Relaxed point defects in CeIn5B6O18 (P-3)

Each is one defect in a periodic cell, named by the atoms that it adds and removes. Nearby atoms may have rearranged, and its site needn't be the most stable one. Unless it was free, the lattice is the bulk crystal's, which may come from another functional.

One O vacancy (B24Ce4In20O71, net moment 4 μB), relaxed in r2SCAN:
119
Lattice="-9.7654 0 0 4.8827 -8.4571 0 -14.6482 8.4571 15.9432" pbc="T T T"
Ce -9.678 -0.089 0.037
Ce -5.023 -0.014 0.001
O -3.805 -6.824 1.447
O 1.079 -7.03 1.527
O -6.576 -5.919 1.534
O -1.64 -5.863 1.51
O 0.71 -4.071 1.478
O -1.327 -2.784 1.482
O -4.062 -1.666 1.531
O -1.773 0.168 1.544
B 2.449 -7.083 1.566
B -2.443 -6.974 1.587
O -4.351 -4.025 1.552
B 0.053 -2.87 1.557
B -4.879 -2.758 1.619
O -6.244 -2.614 1.574
O -8.995 -1.696 1.617
O -6.768 0.234 1.63
In 0.051 -5.634 2.822
In -4.903 -5.632 2.882
In -7.332 -1.379 2.937
In -2.393 -1.411 2.852
O -7.99 -5.412 4.135
O -3.108 -5.416 4.111
O -5.937 -4.192 4.142
B -2.42 -4.22 4.113
O -1.041 -4.21 4.107
O -3.119 -3.029 4.118
B -4.854 0.023 4.145
O -3.477 0.018 4.14
O -10.474 1.208 4.143
O -5.547 1.217 4.142
B -7.316 -4.211 4.154
O -8.016 -3.025 4.172
O -10.436 -1.181 4.154
O -5.545 -1.174 4.156
B -9.769 0.024 4.159
O -8.392 0.054 4.156
In -9.771 -2.812 5.434
In -4.862 -2.795 5.431
In -12.212 1.431 5.44
In -7.303 1.447 5.427
O -9.064 -4.419 6.715
O -4.183 -4.418 6.707
O -11.52 -2.579 6.706
O -6.619 -2.572 6.722
B -12.204 -1.38 6.713
O -8.699 -1.392 6.708
B -7.32 -1.383 6.713
O -3.818 -1.378 6.715
O -11.509 -0.19 6.712
O -6.634 -0.185 6.706
O -13.959 1.648 6.722
O -9.077 1.651 6.695
B -14.641 2.846 6.717
B -9.765 2.847 6.707
O -11.145 2.858 6.711
O -6.255 2.857 6.708
In -12.201 -4.192 8.002
In -7.327 -4.179 8.009
In -14.663 0.023 8.001
In -9.752 0.025 7.991
O -10.837 1.441 9.245
O -13.279 -2.776 9.276
B -9.758 -2.77 9.292
O -8.377 -2.762 9.308
B -4.893 -2.778 9.294
O -10.458 -1.58 9.286
O -5.582 -1.583 9.314
O -7.998 0.241 9.262
O -12.912 0.258 9.268
O -15.705 1.439 9.286
B -12.214 1.447 9.262
B -7.319 1.442 9.272
O -12.891 2.649 9.289
O -8.013 2.634 9.252
O -15.325 4.487 9.272
O -10.464 4.482 9.294
In -9.775 2.833 10.531
In -12.236 -1.351 10.554
In -7.322 -1.328 10.625
In -14.643 2.853 10.564
O -9.087 1.198 11.715
O -11.171 0.032 11.832
B -9.789 0.03 11.806
O -16.375 3.091 11.812
O -18.454 4.242 11.794
B -17.071 4.268 11.79
O -13.578 4.265 11.846
O -16.423 5.483 11.82
O -9.087 -1.16 11.883
O -13.988 -1.134 11.871
B -14.69 0.065 11.907
O -13.973 1.245 11.862
O -11.484 3.098 11.902
B -12.204 4.276 11.875
O -11.523 5.477 11.915
O -16.065 0.067 11.977
In -12.215 1.451 13.125
In -19.457 5.624 13.081
In -14.681 5.666 13.113
In -17.22 1.597 13.266
B -19.237 2.594 14.252
O -10.407 1.618 14.37
B -14.616 2.902 14.417
O -13.233 2.87 14.43
O -15.308 4.093 14.425
O -17.828 5.989 14.426
B -17.091 7.145 14.392
O -15.725 7.057 14.396
O -12.841 -0.095 14.467
O -15.34 1.741 14.47
O -19.534 3.888 14.539
O -13.103 5.947 14.55
B -21.932 6.945 14.526
O -20.601 6.57 14.614
O -17.386 -0.197 14.673
Ce -17.192 4.249 15.936
Ce -21.729 4.253 15.924
